Relaxed structures: ScInS2

In ScInS2, every Sc atom was replaced by Y, La or Lu. Each began in the structure of ScInS2, and the atoms and the lattice relaxed within its symmetry.

YInS2 (P63/mmc), relaxed in PBEsol:
{"group": "P6_3/mmc", "cell": {"a": 3.904, "c": 14.812}, "sites": [["In", "2c", "1/3", "2/3", 0.25], ["S", "4f", "1/3", "2/3", 0.6027], ["Y", "2a", 0, 0, 0]]}

YInS2 (P63/mmc), relaxed in r2SCAN:
{"group": "P6_3/mmc", "cell": {"a": 3.973, "c": 15.035}, "sites": [["In", "2c", "1/3", "2/3", 0.25], ["S", "4f", "1/3", "2/3", 0.6007], ["Y", "2a", 0, 0, 0]]}

LaInS2 (P63/mmc), relaxed in PBEsol:
{"group": "P6_3/mmc", "cell": {"a": 4.177, "c": 14.65}, "sites": [["In", "2c", "1/3", "2/3", 0.25], ["La", "2a", 0, 0, 0], ["S", "4f", "1/3", "2/3", 0.6054]]}

LaInS2 (P63/mmc), relaxed in r2SCAN:
{"group": "P6_3/mmc", "cell": {"a": 4.242, "c": 14.932}, "sites": [["In", "2c", "1/3", "2/3", 0.25], ["La", "2a", 0, 0, 0], ["S", "4f", "1/3", "2/3", 0.6041]]}

LuInS2 (P63/mmc), relaxed in PBEsol:
{"group": "P6_3/mmc", "cell": {"a": 3.811, "c": 14.845}, "sites": [["In", "2c", "1/3", "2/3", 0.25], ["Lu", "2a", 0, 0, 0], ["S", "4f", "1/3", "2/3", 0.6007]]}

LuInS2 (P63/mmc), relaxed in r2SCAN:
{"group": "P6_3/mmc", "cell": {"a": 3.875, "c": 15.051}, "sites": [["In", "2c", "1/3", "2/3", 0.25], ["Lu", "2a", 0, 0, 0], ["S", "4f", "1/3", "2/3", 0.5987]]}

LuInS2 (P63/mmc), held on the lattice of ScInS2, relaxed in HSE06:
{"group": "P6_3/mmc", "cell": {"a": 3.738, "c": 14.942}, "sites": [["In", "2c", "1/3", "2/3", 0.25], ["Lu", "2a", 0, 0, 0], ["S", "4f", "1/3", "2/3", 0.6022]]}

LuInS2 (P63/mmc), held on the lattice of ScInS2, relaxed in PBEsol:
{"group": "P6_3/mmc", "cell": {"a": 3.672, "c": 14.684}, "sites": [["In", "2c", "1/3", "2/3", 0.25], ["Lu", "2a", 0, 0, 0], ["S", "4f", "1/3", "2/3", 0.6043]]}

LuInS2 (P63/mmc), held on the lattice of ScInS2, relaxed in r2SCAN:
{"group": "P6_3/mmc", "cell": {"a": 3.738, "c": 14.89}, "sites": [["In", "2c", "1/3", "2/3", 0.25], ["Lu", "2a", 0, 0, 0], ["S", "4f", "1/3", "2/3", 0.6021]]}
